Relaxed structures from a DFT study of pyrrole adsorbed on amorphous SiO2 with 4.1 Si-CH3 per nm²

They can include metastable forms and reference structures, such as a clean host or a free molecule. Learned potentials proposed many of the starting structures, and made any amorphous part.

A slab (C10H29NO54Si29), relaxed in r2SCAN+rVV10 with the first 34 atoms held:
123
Lattice="12.0481 0 0 -0.1842 12.0409 0 0 0 32" pbc="T T F"
H 6.495 8.504 5
H 1.397 2.37 5.221
H 5.891 4.253 5.189
H 11.44 11.547 5.236
O 0.269 11.591 5.618
O 0.771 2.226 5.933
O 8.161 3.645 6.092
H 10.633 4.226 6.212
Si 6.606 3.958 6.436
Si 6.571 8.685 6.449
Si 0.771 0.764 6.654
O 7.192 10.182 6.744
H 2.94 4.14 6.884
Si 9.444 3.98 7.027
O 5.941 2.668 7.147
O 7.549 7.546 7.092
O 5.076 8.57 7.086
O 2.237 0.405 7.21
O 6.488 5.182 7.481
O 9.145 0.083 7.704
O 11.695 0.874 7.784
O 9.067 5.368 7.81
O 3.884 10.753 7.875
O 9.703 2.679 7.951
Si 7.654 6.183 7.968
Si 7.948 10.878 8
Si 3.326 0.06 8.346
Si 10.2 1.178 8.301
Si 4.285 9.267 8.312
O 8.806 9.659 8.647
O 2.967 8.441 8.835
O 6.863 11.426 9.101
O 5.329 9.28 9.562
O 2.308 11.819 9.685
Si 2.994 4.307 8.334
O 2.987 5.899 8.488
O 4.468 1.165 8.66
Si 5.354 2.519 8.664
O 4.364 3.744 8.988
O 1.774 3.622 9.156
O 7.332 6.451 9.53
Si 2.844 7.034 9.6
O 6.506 2.618 9.817
O 10.335 1.087 9.901
Si 9.222 9.485 10.205
O 1.418 6.826 10.347
O 10.696 10.058 10.448
O 11.707 3.275 10.57
O 4.144 7.032 10.588
Si 1.277 3.345 10.677
O 9.043 7.973 10.714
Si 7.107 11.456 10.71
O 9.016 3.147 10.809
Si 10.44 2.34 10.927
Si 4.98 8.401 10.916
Si 7.578 2.405 11.018
Si 7.704 7.088 10.968
Si 2.023 0.325 11.128
O 7.932 0.839 11.059
O 8.196 10.349 11.094
O 1.975 1.958 11.198
O 0.343 11.856 11.368
O 6.421 7.963 11.512
O 1.657 4.6 11.658
O 5.883 11.231 11.741
Si 1.185 6.16 11.82
O 3.972 9.262 11.844
Si 11.447 10.618 11.762
O 8.05 6.001 12.09
O 0.314 9.364 12.211
O 2.813 11.692 12.245
O 10.731 1.788 12.403
O 7.043 2.723 12.522
O 11.745 6.197 12.473
H 4.656 4.803 12.704
H 4.45 2.308 12.807
O 1.97 7.226 12.789
Si 3.388 10.322 12.926
O 10.405 11.217 12.871
H 10.394 4.328 13.189
H 8.894 3.491 13.275
Si 1.168 8.56 13.328
Si 6.004 11.195 13.403
Si 10.318 0.679 13.511
N 4.06 2.917 13.505
C 4.174 4.278 13.514
Si 8.575 5.876 13.643
H 7.127 9.083 13.691
H 8.325 10.364 13.717
C 9.467 4.263 13.759
O 6.212 0.68 13.912
O 8.758 0.997 13.858
Si 7.343 1.831 13.9
O 2.266 9.608 13.855
O 4.57 10.672 13.942
Si 11.332 6.657 14.025
O 9.745 6.993 13.98
C 7.324 10.096 14.041
O 0.088 8.04 14.407
C 3.395 2.49 14.619
H 6.34 5.466 14.604
H 6.763 7.176 14.636
C 3.563 4.738 14.66
H 0.368 0.765 14.756
H 3.244 1.439 14.801
H 9.711 3.956 14.773
C 7.157 6.168 14.782
H -0.018 4.418 14.877
C 11.358 0.858 15.013
H 3.481 5.773 14.952
H 7.288 10.094 15.134
C 11.898 5.421 15.282
C 7.082 2.778 15.448
H 6.066 3.184 15.445
C 3.071 3.604 15.361
H 11.212 1.833 15.482
H 7.777 3.586 15.646
H 11.122 0.086 15.749
H 0.817 5.749 15.665
H 7.461 6.082 15.828
H 11.21 5.365 16.128
H 7.143 2.062 16.272
H 2.549 3.601 16.304

A slab (C10H29NO54Si29), relaxed in r2SCAN+rVV10 with the first 34 atoms held:
123
Lattice="12.0481 0 0 -0.1842 12.0409 0 0 0 32" pbc="T T F"
H 6.495 8.504 5
H 1.397 2.37 5.221
H 5.891 4.253 5.189
H 11.44 11.547 5.236
O 0.269 11.591 5.618
O 0.771 2.226 5.933
O 8.161 3.645 6.092
H 10.633 4.226 6.212
Si 6.606 3.958 6.436
Si 6.571 8.685 6.449
Si 0.771 0.764 6.654
O 7.192 10.182 6.744
H 2.94 4.14 6.884
Si 9.444 3.98 7.027
O 5.941 2.668 7.147
O 7.549 7.546 7.092
O 5.076 8.57 7.086
O 2.237 0.405 7.21
O 6.488 5.182 7.481
O 9.145 0.083 7.704
O 11.695 0.874 7.784
O 9.067 5.368 7.81
O 3.884 10.753 7.875
O 9.703 2.679 7.951
Si 7.654 6.183 7.968
Si 7.948 10.878 8
Si 3.326 0.06 8.346
Si 10.2 1.178 8.301
Si 4.285 9.267 8.312
O 8.806 9.659 8.647
O 2.967 8.441 8.835
O 6.863 11.426 9.101
O 5.329 9.28 9.562
O 2.308 11.819 9.685
Si 2.994 4.307 8.334
O 2.987 5.899 8.488
O 4.468 1.165 8.66
Si 5.354 2.519 8.664
O 4.363 3.744 8.988
O 1.774 3.623 9.156
O 7.332 6.452 9.53
Si 2.844 7.033 9.6
O 6.506 2.619 9.817
O 10.334 1.087 9.901
Si 9.222 9.484 10.205
O 1.418 6.826 10.346
O 10.696 10.056 10.447
O 11.706 3.274 10.57
O 4.144 7.032 10.588
Si 1.276 3.345 10.677
O 9.043 7.972 10.715
Si 7.107 11.455 10.71
O 9.015 3.146 10.81
Si 10.44 2.339 10.928
Si 4.98 8.401 10.916
Si 7.577 2.405 11.019
Si 7.703 7.088 10.968
Si 2.023 0.325 11.127
O 7.931 0.838 11.06
O 8.196 10.349 11.094
O 1.975 1.958 11.197
O 0.341 11.858 11.365
O 6.421 7.963 11.512
O 1.655 4.601 11.659
O 5.883 11.23 11.741
Si 1.183 6.16 11.818
O 3.971 9.262 11.843
Si 11.449 10.618 11.761
O 8.05 5.999 12.088
O 0.32 9.367 12.207
O 2.811 11.691 12.246
O 10.731 1.787 12.403
O 7.043 2.721 12.523
O 11.742 6.199 12.47
H 4.644 4.717 12.69
O 1.967 7.225 12.79
H 4.414 2.227 12.865
Si 3.387 10.321 12.926
O 10.407 11.215 12.87
H 10.395 4.327 13.187
H 8.896 3.487 13.277
Si 1.167 8.56 13.327
Si 6.005 11.192 13.403
Si 10.319 0.677 13.511
N 4.038 2.861 13.549
C 4.165 4.22 13.518
Si 8.574 5.872 13.641
H 7.125 9.078 13.691
H 8.325 10.359 13.715
C 9.468 4.261 13.758
O 6.214 0.677 13.914
O 8.758 0.994 13.858
Si 7.345 1.828 13.901
O 2.267 9.606 13.856
O 4.57 10.671 13.942
Si 11.33 6.658 14.022
O 9.742 6.991 13.98
C 7.323 10.092 14.041
O 0.084 8.043 14.403
H 6.336 5.459 14.592
H 6.758 7.169 14.632
C 3.383 2.472 14.682
C 3.571 4.718 14.657
H 0.369 0.767 14.755
H 9.713 3.958 14.773
C 7.151 6.16 14.777
H 3.224 1.427 14.896
H -0.02 4.419 14.874
H 3.502 5.761 14.921
C 11.359 0.856 15.013
H 7.289 10.091 15.133
C 11.902 5.422 15.277
H 6.07 3.182 15.448
C 3.077 3.61 15.396
H 11.21 1.83 15.484
C 7.085 2.775 15.45
H 7.783 3.58 15.648
H 11.126 0.082 15.747
H 0.824 5.749 15.652
H 7.45 6.071 15.823
H 11.219 5.37 16.128
H 7.145 2.057 16.273
H 2.565 3.639 16.344

A slab (C10H29NO54Si29), relaxed in r2SCAN+rVV10 with the first 34 atoms held:
123
Lattice="12.0481 0 0 -0.1842 12.0409 0 0 0 32" pbc="T T F"
H 6.495 8.504 5
H 1.397 2.37 5.221
H 5.891 4.253 5.189
H 11.44 11.547 5.236
O 0.269 11.591 5.618
O 0.771 2.226 5.933
O 8.161 3.645 6.092
H 10.633 4.226 6.212
Si 6.606 3.958 6.436
Si 6.571 8.685 6.449
Si 0.771 0.764 6.654
O 7.192 10.182 6.744
H 2.94 4.14 6.884
Si 9.444 3.98 7.027
O 5.941 2.668 7.147
O 7.549 7.546 7.092
O 5.076 8.57 7.086
O 2.237 0.405 7.21
O 6.488 5.182 7.481
O 9.145 0.083 7.704
O 11.695 0.874 7.784
O 9.067 5.368 7.81
O 3.884 10.753 7.875
O 9.703 2.679 7.951
Si 7.654 6.183 7.968
Si 7.948 10.878 8
Si 3.326 0.06 8.346
Si 10.2 1.178 8.301
Si 4.285 9.267 8.312
O 8.806 9.659 8.647
O 2.967 8.441 8.835
O 6.863 11.426 9.101
O 5.329 9.28 9.562
O 2.308 11.819 9.685
Si 2.995 4.307 8.334
O 2.989 5.9 8.487
O 4.468 1.165 8.66
Si 5.353 2.518 8.663
O 4.364 3.744 8.989
O 1.775 3.624 9.156
O 7.332 6.451 9.531
Si 2.844 7.033 9.6
O 6.506 2.618 9.815
O 10.336 1.088 9.901
Si 9.221 9.485 10.206
O 1.419 6.824 10.346
O 10.694 10.058 10.45
O 11.708 3.277 10.569
O 4.144 7.033 10.589
Si 1.278 3.346 10.676
O 9.043 7.973 10.715
Si 7.106 11.457 10.71
O 9.018 3.149 10.804
Si 10.442 2.342 10.926
Si 4.98 8.403 10.917
Si 7.58 2.406 11.014
Si 7.703 7.089 10.968
Si 2.022 0.325 11.127
O 7.934 0.84 11.058
O 8.194 10.349 11.095
O 1.975 1.958 11.196
O 0.34 11.859 11.367
O 6.421 7.963 11.513
O 1.66 4.6 11.659
O 5.881 11.237 11.739
Si 1.188 6.16 11.821
O 3.973 9.264 11.845
Si 11.445 10.622 11.764
O 8.047 6.003 12.092
O 0.312 9.369 12.215
O 2.809 11.69 12.244
O 10.729 1.793 12.403
O 7.045 2.728 12.516
O 11.749 6.194 12.477
H 4.513 2.473 12.69
H 4.683 4.968 12.728
O 1.971 7.231 12.786
Si 3.388 10.323 12.927
O 10.402 11.222 12.871
H 10.394 4.331 13.192
H 8.89 3.501 13.27
Si 1.169 8.562 13.329
N 4.093 3.035 13.409
Si 6.001 11.204 13.401
Si 10.315 0.684 13.511
C 4.188 4.394 13.496
Si 8.577 5.882 13.645
H 7.124 9.093 13.69
H 8.323 10.373 13.716
C 9.465 4.267 13.759
O 6.207 0.69 13.909
O 8.755 1.005 13.859
Si 7.341 1.838 13.897
O 2.268 9.609 13.857
O 4.569 10.678 13.942
Si 11.333 6.658 14.027
O 9.748 6.999 13.975
C 7.322 10.106 14.04
O 0.093 8.039 14.409
C 3.401 2.539 14.477
H 3.26 1.478 14.597
C 3.538 4.783 14.647
H 6.345 5.482 14.625
H 6.774 7.19 14.644
H 0.365 0.767 14.757
H 9.704 3.955 14.773
C 7.165 6.181 14.791
H -0.02 4.422 14.884
C 11.355 0.863 15.014
H 3.435 5.799 14.993
H 7.287 10.104 15.133
C 3.042 3.607 15.27
C 11.886 5.423 15.29
C 7.073 2.79 15.442
H 6.056 3.192 15.432
H 11.21 1.839 15.48
H 7.765 3.6 15.64
H 11.117 0.093 15.75
H 0.797 5.755 15.689
H 7.479 6.101 15.835
H 11.184 5.362 16.125
H 2.493 3.545 16.196
H 7.131 2.076 16.268

A slab (C10H29NO54Si29), relaxed in r2SCAN+rVV10 with the first 34 atoms held:
123
Lattice="12.0481 0 0 -0.1842 12.0409 0 0 0 32" pbc="T T F"
H 6.495 8.504 5
H 1.397 2.37 5.221
H 5.891 4.253 5.189
H 11.44 11.547 5.236
O 0.269 11.591 5.618
O 0.771 2.226 5.933
O 8.161 3.645 6.092
H 10.633 4.226 6.212
Si 6.606 3.958 6.436
Si 6.571 8.685 6.449
Si 0.771 0.764 6.654
O 7.192 10.182 6.744
H 2.94 4.14 6.884
Si 9.444 3.98 7.027
O 5.941 2.668 7.147
O 7.549 7.546 7.092
O 5.076 8.57 7.086
O 2.237 0.405 7.21
O 6.488 5.182 7.481
O 9.145 0.083 7.704
O 11.695 0.874 7.784
O 9.067 5.368 7.81
O 3.884 10.753 7.875
O 9.703 2.679 7.951
Si 7.654 6.183 7.968
Si 7.948 10.878 8
Si 3.326 0.06 8.346
Si 10.2 1.178 8.301
Si 4.285 9.267 8.312
O 8.806 9.659 8.647
O 2.967 8.441 8.835
O 6.863 11.426 9.101
O 5.329 9.28 9.562
O 2.308 11.819 9.685
Si 2.994 4.307 8.334
O 2.988 5.9 8.488
O 4.468 1.165 8.66
Si 5.353 2.519 8.663
O 4.364 3.744 8.988
O 1.775 3.623 9.156
O 7.332 6.451 9.53
Si 2.843 7.034 9.6
O 6.506 2.618 9.816
O 10.336 1.088 9.901
Si 9.221 9.485 10.206
O 1.418 6.825 10.347
O 10.695 10.058 10.449
O 11.707 3.277 10.569
O 4.144 7.032 10.588
Si 1.277 3.346 10.676
O 9.043 7.972 10.715
Si 7.107 11.457 10.71
O 9.017 3.148 10.806
Si 10.441 2.341 10.927
Si 4.98 8.402 10.917
Si 7.579 2.406 11.016
Si 7.703 7.088 10.968
Si 2.022 0.325 11.128
O 7.934 0.839 11.059
O 8.195 10.349 11.095
O 1.974 1.958 11.196
O 0.342 11.857 11.368
O 6.421 7.963 11.512
O 1.658 4.6 11.658
O 5.882 11.235 11.74
Si 1.187 6.16 11.82
O 3.973 9.263 11.845
Si 11.446 10.62 11.764
O 8.048 6.002 12.091
O 0.312 9.367 12.214
O 2.812 11.691 12.245
O 10.73 1.791 12.403
O 7.044 2.725 12.518
O 11.748 6.195 12.477
H 4.487 2.378 12.745
H 4.681 4.873 12.706
O 1.97 7.229 12.787
Si 3.388 10.323 12.926
O 10.403 11.22 12.871
H 10.394 4.329 13.192
H 8.891 3.497 13.272
Si 1.168 8.562 13.329
N 4.078 2.967 13.449
Si 6.003 11.199 13.402
Si 10.317 0.682 13.511
C 4.186 4.328 13.494
Si 8.576 5.88 13.644
H 7.126 9.088 13.689
H 8.324 10.369 13.717
C 9.465 4.266 13.759
O 6.21 0.685 13.911
O 8.757 1.002 13.86
Si 7.342 1.835 13.898
O 2.267 9.609 13.856
O 4.57 10.675 13.942
Si 11.332 6.658 14.026
O 9.746 6.997 13.977
C 7.323 10.101 14.041
O 0.091 8.04 14.409
C 3.392 2.51 14.538
C 3.549 4.757 14.638
H 6.342 5.476 14.614
H 6.768 7.184 14.64
H 3.241 1.454 14.691
H 0.367 0.767 14.757
H 9.705 3.955 14.774
C 7.16 6.176 14.787
H -0.019 4.421 14.883
C 11.357 0.861 15.014
H 3.457 5.784 14.953
H 7.287 10.098 15.133
C 3.048 3.605 15.3
C 11.889 5.422 15.288
C 7.075 2.785 15.444
H 6.058 3.188 15.437
H 11.211 1.837 15.482
H 7.768 3.595 15.643
H 11.121 0.09 15.749
H 0.803 5.753 15.682
H 7.469 6.093 15.831
H 11.192 5.362 16.127
H 2.506 3.576 16.232
H 7.134 2.071 16.27
